Relaxed structures from a DFT study of the Al adatom on Au-terminated fluorite AuAl2(100)

They can include metastable forms and reference structures, such as a clean host or a free molecule. Learned potentials proposed many of the starting structures, and made any amorphous part.

A slab (Al109Au72), relaxed in r2SCAN with the first 72 atoms held:
181
Lattice="12.7536 -12.7536 0 12.7536 12.7536 0 0 0 24" pbc="T T F"
Au 10.628 -10.628 6.5
Au 6.377 -6.377 6.5
Au 10.628 -6.377 6.5
Au 14.879 -6.377 6.5
Au 2.126 -2.126 6.5
Au 6.377 -2.126 6.5
Au 10.628 -2.126 6.5
Au 14.879 -2.126 6.5
Au 19.13 -2.126 6.5
Au 2.126 2.126 6.5
Au 6.377 2.126 6.5
Au 10.628 2.126 6.5
Au 14.879 2.126 6.5
Au 19.13 2.126 6.5
Au 6.377 6.377 6.5
Au 10.628 6.377 6.5
Au 14.879 6.377 6.5
Au 10.628 10.628 6.5
Al 12.754 -10.628 8.003
Al 10.628 -8.502 8.003
Al 14.879 -8.502 8.003
Al 8.502 -6.377 8.003
Al 12.754 -6.377 8.003
Al 17.005 -6.377 8.003
Al 6.377 -4.251 8.003
Al 10.628 -4.251 8.003
Al 14.879 -4.251 8.003
Al 19.13 -4.251 8.003
Al 4.251 -2.126 8.003
Al 8.502 -2.126 8.003
Al 12.754 -2.126 8.003
Al 17.005 -2.126 8.003
Al 21.256 -2.126 8.003
Al 2.126 0 8.003
Al 6.377 0 8.003
Al 10.628 0 8.003
Al 14.879 0 8.003
Al 19.13 0 8.003
Al 23.382 0 8.003
Al 4.251 2.126 8.003
Al 8.502 2.126 8.003
Al 12.754 2.126 8.003
Al 17.005 2.126 8.003
Al 21.256 2.126 8.003
Al 6.377 4.251 8.003
Al 10.628 4.251 8.003
Al 14.879 4.251 8.003
Al 19.13 4.251 8.003
Al 8.502 6.377 8.003
Al 12.754 6.377 8.003
Al 17.005 6.377 8.003
Al 10.628 8.502 8.003
Al 14.879 8.502 8.003
Al 12.754 10.628 8.003
Au 8.502 -8.502 9.506
Au 12.754 -8.502 9.506
Au 4.251 -4.251 9.506
Au 8.502 -4.251 9.506
Au 12.754 -4.251 9.506
Au 17.005 -4.251 9.506
Au 0 0 9.506
Au 4.251 0 9.506
Au 8.502 0 9.506
Au 12.754 0 9.506
Au 17.005 0 9.506
Au 21.256 0 9.506
Au 4.251 4.251 9.506
Au 8.502 4.251 9.506
Au 12.754 4.251 9.506
Au 17.005 4.251 9.506
Au 8.502 8.502 9.506
Au 12.754 8.502 9.506
Al 12.75 -10.639 11.034
Al 10.635 -8.493 10.984
Al 14.86 -8.5 10.973
Al 8.504 -6.37 11.021
Al 12.754 -6.367 11.024
Al 17.017 -6.368 11.018
Al 6.382 -4.256 11.022
Al 14.881 -4.259 11.012
Al 10.628 -4.248 11.015
Al 19.134 -4.239 11.025
Al 4.252 -2.122 10.985
Al 8.502 -2.125 11.016
Al 12.757 -2.126 11.025
Al 17.021 -2.127 11.024
Al 21.263 -2.127 11.014
Al 2.109 0.005 11.037
Al 6.385 -0.002 11.023
Al 10.628 0.005 11.025
Al 14.878 -0.007 11.017
Al 19.127 -0.002 11.022
Al 23.389 0.004 10.984
Al 4.247 2.108 10.974
Al 8.491 2.126 11.014
Al 12.746 2.125 11.018
Al 16.991 2.125 11.006
Al 21.221 2.131 10.954
Al 14.879 4.239 11.005
Al 6.384 4.262 11.02
Al 10.627 4.268 11.023
Al 19.128 4.269 11.016
Al 8.517 6.379 11.025
Al 12.754 6.373 11.024
Al 17.027 6.373 11.016
Al 10.632 8.509 11.016
Al 14.884 8.482 10.96
Al 12.756 10.635 11.002
Au 14.881 -10.616 12.482
Au 6.391 -6.372 12.526
Au 10.632 -6.369 12.506
Au 14.887 -6.391 12.494
Au 6.378 -2.127 12.506
Au 10.624 -2.127 12.522
Au 14.889 -2.14 12.52
Au 19.167 -2.106 12.525
Au 6.355 2.13 12.496
Au 10.612 2.138 12.52
Au 14.876 2.124 12.513
Au 19.115 2.137 12.499
Au 23.349 2.136 12.453
Au 6.38 6.379 12.523
Au 10.649 6.411 12.525
Au 14.894 6.361 12.493
Au 10.637 10.625 12.496
Au 14.877 10.616 12.468
Al 10.672 -8.484 13.901
Al 14.839 -8.466 13.914
Al 4.262 -2.078 13.899
Al 23.541 0.003 13.884
Al 4.274 2.065 13.917
Al 21.216 2.154 13.88
Al 14.908 8.46 13.864
Al 10.633 -4.275 14.018
Al 14.884 -4.292 14.008
Al 19.156 -4.235 14.027
Al 12.752 -2.169 14.044
Al 8.476 -2.121 14.018
Al 17.033 -2.115 14.02
Al 10.575 0.002 14.048
Al 14.88 -0.007 14.026
Al 8.46 2.131 14.006
Al 12.744 2.135 14.028
Al 17.011 2.125 14.016
Al 10.639 4.283 14.02
Al 14.879 4.262 14.013
Al 8.522 6.401 14.025
Al 12.801 10.989 13.963
Al 12.752 -6.639 14.113
Al 8.51 -6.435 14.077
Al 17.015 -6.445 14.073
Al 6.321 -4.253 14.076
Al 21.3 -2.018 14.081
Al 6.099 -0.007 14.105
Al 19.23 -0.002 14.097
Al 6.307 4.258 14.071
Al 19.167 4.28 14.071
Al 17.038 6.406 14.062
Al 12.753 6.51 14.102
Al 10.74 8.558 14.07
Au 12.97 -12.184 15.061
Au 12.756 -9.156 15.137
Au 3.498 -0.013 15.122
Au 12.761 -4.39 15.291
Au 8.495 -4.259 15.326
Au 17.014 -4.265 15.321
Au 8.346 0.008 15.286
Au 12.735 -0.012 15.325
Au 17.035 0.009 15.334
Au 21.485 0.18 15.348
Au 8.486 4.259 15.32
Au 12.764 4.302 15.326
Au 17.006 4.251 15.342
Au 8.554 8.549 15.317
Au 12.93 8.814 15.313
Au 8.616 -8.618 15.366
Au 4.123 4.118 15.379
Au 16.888 8.606 15.358
Al 10.687 -10.671 15.598
Al 14.935 -10.568 15.581
Al 2.152 -2.153 15.664

A slab (Al109Au72), relaxed in r2SCAN with the first 72 atoms held:
181
Lattice="12.7536 -12.7536 0 12.7536 12.7536 0 0 0 24" pbc="T T F"
Au 10.628 -10.628 6.5
Au 6.377 -6.377 6.5
Au 10.628 -6.377 6.5
Au 14.879 -6.377 6.5
Au 2.126 -2.126 6.5
Au 6.377 -2.126 6.5
Au 10.628 -2.126 6.5
Au 14.879 -2.126 6.5
Au 19.13 -2.126 6.5
Au 2.126 2.126 6.5
Au 6.377 2.126 6.5
Au 10.628 2.126 6.5
Au 14.879 2.126 6.5
Au 19.13 2.126 6.5
Au 6.377 6.377 6.5
Au 10.628 6.377 6.5
Au 14.879 6.377 6.5
Au 10.628 10.628 6.5
Al 12.754 -10.628 8.003
Al 10.628 -8.502 8.003
Al 14.879 -8.502 8.003
Al 8.502 -6.377 8.003
Al 12.754 -6.377 8.003
Al 17.005 -6.377 8.003
Al 6.377 -4.251 8.003
Al 10.628 -4.251 8.003
Al 14.879 -4.251 8.003
Al 19.13 -4.251 8.003
Al 4.251 -2.126 8.003
Al 8.502 -2.126 8.003
Al 12.754 -2.126 8.003
Al 17.005 -2.126 8.003
Al 21.256 -2.126 8.003
Al 2.126 0 8.003
Al 6.377 0 8.003
Al 10.628 0 8.003
Al 14.879 0 8.003
Al 19.13 0 8.003
Al 23.382 0 8.003
Al 4.251 2.126 8.003
Al 8.502 2.126 8.003
Al 12.754 2.126 8.003
Al 17.005 2.126 8.003
Al 21.256 2.126 8.003
Al 6.377 4.251 8.003
Al 10.628 4.251 8.003
Al 14.879 4.251 8.003
Al 19.13 4.251 8.003
Al 8.502 6.377 8.003
Al 12.754 6.377 8.003
Al 17.005 6.377 8.003
Al 10.628 8.502 8.003
Al 14.879 8.502 8.003
Al 12.754 10.628 8.003
Au 8.502 -8.502 9.506
Au 12.754 -8.502 9.506
Au 4.251 -4.251 9.506
Au 8.502 -4.251 9.506
Au 12.754 -4.251 9.506
Au 17.005 -4.251 9.506
Au 0 0 9.506
Au 4.251 0 9.506
Au 8.502 0 9.506
Au 12.754 0 9.506
Au 17.005 0 9.506
Au 21.256 0 9.506
Au 4.251 4.251 9.506
Au 8.502 4.251 9.506
Au 12.754 4.251 9.506
Au 17.005 4.251 9.506
Au 8.502 8.502 9.506
Au 12.754 8.502 9.506
Al 12.771 -10.628 10.991
Al 10.618 -8.505 11.027
Al 14.879 -8.494 11.027
Al 8.494 -6.377 11.015
Al 12.751 -6.384 10.989
Al 17.008 -6.384 10.989
Al 10.621 -4.254 11.022
Al 19.138 -4.254 11.022
Al 6.384 -4.249 11.022
Al 14.879 -4.218 10.956
Al 4.254 -2.118 10.989
Al 8.51 -2.126 11.015
Al 12.745 -2.118 11.014
Al 17.014 -2.118 11.014
Al 21.248 -2.126 11.015
Al 2.126 -0.008 11.027
Al 6.386 0.002 11.027
Al 10.624 -0.006 11.031
Al 14.879 0.014 11.001
Al 19.134 -0.006 11.031
Al 23.372 0.002 11.027
Al 4.233 2.126 10.991
Al 8.489 2.126 11.016
Al 12.746 2.126 11.022
Al 17.013 2.126 11.022
Al 21.27 2.126 11.016
Al 6.386 4.249 11.027
Al 14.879 4.237 11.001
Al 10.624 4.258 11.031
Al 19.134 4.258 11.031
Al 8.511 6.377 11.015
Al 12.745 6.369 11.014
Al 17.014 6.369 11.014
Al 10.621 8.505 11.022
Al 14.879 8.47 10.956
Al 12.751 10.635 10.989
Au 10.643 -10.628 12.493
Au 6.372 -6.36 12.523
Au 10.615 -6.383 12.505
Au 14.879 -6.347 12.466
Au 6.39 -2.119 12.505
Au 10.633 -2.142 12.523
Au 14.879 -2.097 12.49
Au 19.126 -2.142 12.523
Au 23.368 -2.119 12.505
Au 2.125 2.126 12.475
Au 6.362 2.126 12.493
Au 10.607 2.126 12.533
Au 14.879 2.126 12.512
Au 19.151 2.125 12.533
Au 14.879 6.349 12.49
Au 6.39 6.37 12.505
Au 10.633 6.393 12.523
Au 14.879 10.598 12.466
Al 12.735 -10.628 13.902
Al 12.724 -6.422 13.887
Al 17.034 -6.422 13.887
Al 14.879 -4.188 13.862
Al 4.28 -2.08 13.887
Al 4.269 2.125 13.902
Al 14.88 8.44 13.862
Al 12.724 10.673 13.887
Al 8.515 -6.368 14.013
Al 8.49 -2.134 14.013
Al 21.268 -2.134 14.013
Al 14.879 -0.002 14.025
Al 8.436 2.126 14.011
Al 12.745 2.126 14.019
Al 17.013 2.126 14.019
Al 21.322 2.126 14.011
Al 14.879 4.253 14.025
Al 8.49 6.386 14.013
Al 10.909 -8.521 14.129
Al 10.704 -4.26 14.085
Al 19.054 -4.26 14.085
Al 6.301 -4.242 14.085
Al 12.737 -2.175 14.063
Al 17.021 -2.175 14.063
Al 6.096 0.019 14.129
Al 10.585 -0.016 14.056
Al 19.173 -0.016 14.056
Al 23.662 0.019 14.13
Al 6.096 4.232 14.129
Al 10.585 4.267 14.056
Al 19.173 4.267 14.056
Al 12.737 6.427 14.063
Al 17.021 6.426 14.063
Al 10.704 8.511 14.085
Au 13.381 -8.493 15.145
Au 16.377 -8.493 15.145
Au 0.628 -0.01 15.145
Au 3.624 -0.01 15.145
Au 8.649 -8.497 15.283
Au 8.503 -4.251 15.325
Au 8.356 -0.006 15.283
Au 12.744 -0.012 15.333
Au 17.015 -0.012 15.333
Au 21.402 -0.006 15.283
Au 8.356 4.257 15.283
Au 12.744 4.263 15.333
Au 17.015 4.263 15.333
Au 8.502 8.502 15.325
Au 12.905 -4.382 15.363
Au 16.854 -4.382 15.363
Al 2.125 2.125 15.424
Au 12.905 8.633 15.363
Au 16.854 8.632 15.362
Al 14.879 -6.341 15.606
Al 14.879 10.592 15.606
